Relaxed structures: Fr3As

One point defect at a time was put into Fr3As: As vacancy; As interstitial. The perfect cell has 24 atoms. Its lattice was held, and the atoms relaxed.

A neutral As vacancy in Fr3As (P63/mmc), 24-atom cell, relaxed in r2SCAN:
{"group": "P-62m", "cell": {"a": 11.256, "c": 11.558}, "sites": [["As", "2c", "1/3", "2/3", 0], ["As", "3g", 0, 0.329, 0.5], ["Fr", "2e", 0, 0, 0.3337], ["Fr", "3f", 0, 0.6678, 0], ["Fr", "3g", 0, 0.6638, 0.5], ["Fr", "4h", "1/3", "2/3", 0.3306], ["Fr", "6i", 0, 0.3505, 0.1789]]}

A neutral As vacancy in Fr3As (P63/mmc), 24-atom cell, relaxed in PBEsol:
{"group": "P-62m", "cell": {"a": 10.998, "c": 11.338}, "sites": [["As", "2c", "1/3", "2/3", 0], ["As", "3g", 0, 0.3288, 0.5], ["Fr", "2e", 0, 0, 0.3326], ["Fr", "3f", 0, 0.6697, 0], ["Fr", "3g", 0, 0.6637, 0.5], ["Fr", "4h", "1/3", "2/3", 0.331], ["Fr", "6i", 0, 0.3515, 0.1787]]}

A neutral As interstitial in Fr3As (P63/mmc), 24-atom cell, relaxed in r2SCAN:
{"group": "C2", "cell": {"a": 11.256, "b": 19.495, "c": 11.558, "beta": 90.0}, "sites": [["As", "2b", 0, 0.9974, 0.5], ["As", "4c", 0.1575, 0.498, 0.2381], ["As", "4c", 0.1717, 0.8265, 0.2367], ["As", "4c", 0.1718, 0.1694, 0.2403], ["Fr", "4c", 0, 0.3313, 0.7289], ["Fr", "4c", 0.0005, 0.9981, 0.2059], ["Fr", "4c", 0.0005, 0.6647, 0.2716], ["Fr", "4c", 0.1546, 0.1539, 0.5774], ["Fr", "4c", 0.1576, 0.8414, 0.573], ["Fr", "4c", 0.1592, 0.4971, 0.9168], ["Fr", "4c", 0.1693, 0.8279, 0.9156], ["Fr", "4c", 0.1714, 0.1682, 0.9192], ["Fr", "4c", 0.1877, 0.4991, 0.5746]]}

A neutral As interstitial in Fr3As (P63/mmc), 24-atom cell, relaxed in PBEsol:
{"group": "C2", "cell": {"a": 10.998, "b": 19.048, "c": 11.338, "beta": 90.0}, "sites": [["As", "2b", 0, 0.9972, 0.5], ["As", "4c", 0.1598, 0.498, 0.2395], ["As", "4c", 0.1706, 0.8277, 0.2382], ["As", "4c", 0.1707, 0.1683, 0.242], ["Fr", "4c", 0, 0.3313, 0.2698], ["Fr", "4c", 0.0005, 0.6647, 0.2703], ["Fr", "4c", 0.0005, 0.9983, 0.2051], ["Fr", "4c", 0.155, 0.1543, 0.5783], ["Fr", "4c", 0.1582, 0.8407, 0.5737], ["Fr", "4c", 0.1591, 0.4972, 0.9173], ["Fr", "4c", 0.1692, 0.828, 0.9161], ["Fr", "4c", 0.1715, 0.1682, 0.9201], ["Fr", "4c", 0.1863, 0.499, 0.5752]]}
